Relaxed surfaces of GaGeTe (R-3m)

Miller indices refer to the conventional cell with roughly a = 4.0 Å, c = 34.7 Å. A slab's termination, or an adsorbate's site, needn't be the most stable one. Unless it was free, the lattice is the bulk crystal's, which may come from another functional.

A (0001) slab (2 Ga, 2 Ge and 2 Te atoms), relaxed in r2SCAN+rVV10:
6
Lattice="4.0496 0 0 -2.0248 3.5071 0 0 0 22.43" pbc="T T F"
Te 0 0 7.131
Ga 2.025 1.169 8.39
Ge 2.025 1.169 10.816
Ge 0 2.338 11.614
Ga 0 2.338 14.04
Te 0 0 15.299
